Relaxed crystal structures

Sc5Ir19P12 (P-62m), relaxed in r2SCAN:
{"group": "P-62m", "cell": {"a": 12.545, "c": 3.889}, "sites": [["Sc", "2c", "1/3", "2/3", 0], ["Sc", "3g", 0.1789, 0, 0.5], ["Ir", "1a", 0, 0, 0], ["Ir", "3f", 0.5336, 0, 0], ["Ir", "3g", 0.7141, 0, 0.5], ["Ir", "6j", 0.1808, 0.8093, 0], ["Ir", "6k", 0.1366, 0.4952, 0.5], ["P", "3f", 0.3528, 0, 0], ["P", "3f", 0.8237, 0, 0], ["P", "6k", 0.1711, 0.6868, 0.5]]}

DyRu2P2 (I4/mmm), relaxed in r2SCAN:
{"group": "I4/mmm", "cell": {"a": 4.029, "c": 9.526}, "sites": [["Dy", "2a", 0, 0, 0], ["Ru", "4d", 0, 0.5, 0.25], ["P", "4e", 0, 0, 0.3746]]}

Zr4NiP (P4/nbm), relaxed in r2SCAN:
{"group": "P4/nbm", "origin": 1, "cell": {"a": 6.442, "c": 5.367}, "sites": [["Zr", "8m", 0.1622, 0.6622, 0.2504], ["Ni", "2a", 0, 0, 0], ["P", "2b", 0, 0, 0.5]]}

Zr4NiP (P4/mcc), relaxed in PBEsol:
{"group": "P4/mcc", "cell": {"a": 6.392, "c": 5.267}, "sites": [["Zr", "8m", 0.1596, 0.3394, 0], ["Ni", "2a", 0, 0, 0.25], ["P", "2c", 0.5, 0.5, 0.25]]}

La5Ir19P12 (P-62m), relaxed in r2SCAN:
{"group": "P-62m", "cell": {"a": 12.77, "c": 4.032}, "sites": [["La", "2c", "1/3", "2/3", 0], ["La", "3g", 0.1855, 0, 0.5], ["Ir", "1a", 0, 0, 0], ["Ir", "3f", 0.5383, 0, 0], ["Ir", "3g", 0.7131, 0, 0.5], ["Ir", "6j", 0.181, 0.8015, 0], ["Ir", "6k", 0.129, 0.4925, 0.5], ["P", "3f", 0.3625, 0, 0], ["P", "3f", 0.8177, 0, 0], ["P", "6k", 0.1707, 0.6906, 0.5]]}

La2Rh4P3 (I-4m2), relaxed in r2SCAN:
{"group": "I-4m2", "cell": {"a": 4.108, "c": 19.118}, "sites": [["La", "4e", 0, 0, 0.1282], ["Rh", "4e", 0, 0, 0.3038], ["Rh", "4f", 0, 0.5, 0.5007], ["P", "2c", 0, 0.5, 0.25], ["P", "4e", 0, 0, 0.4262]]}

La2Rh4P3 (P-62m), relaxed in r2SCAN:
{"group": "P-62m", "cell": {"a": 13.39, "c": 4.043}, "sites": [["La", "2c", "1/3", "2/3", 0], ["La", "3g", 0.1816, 0, 0.5], ["La", "3f", 0.5551, 0, 0], ["Rh", "1a", 0, 0, 0], ["Rh", "3g", 0.7276, 0, 0.5], ["Rh", "6j", 0.1758, 0.8084, 0], ["Rh", "6k", 0.1228, 0.4695, 0.5], ["P", "3f", 0.345, 0, 0], ["P", "3f", 0.8206, 0, 0], ["P", "6k", 0.1758, 0.7076, 0.5]]}

PrPt3P (P4/nmm), relaxed in r2SCAN:
{"group": "P4/nmm", "origin": 2, "cell": {"a": 5.773, "c": 5.48}, "sites": [["Pr", "2a", 0.75, 0.25, 0], ["Pt", "2c", 0.25, 0.25, 0.1439], ["Pt", "4e", 0, 0, 0.5], ["P", "2c", 0.25, 0.25, 0.7302]]}

DyPd2P2 (I4/mmm), relaxed in r2SCAN:
{"group": "I4/mmm", "cell": {"a": 4.076, "c": 9.848}, "sites": [["Dy", "2a", 0, 0, 0], ["Pd", "4d", 0, 0.5, 0.25], ["P", "4e", 0, 0, 0.3892]]}
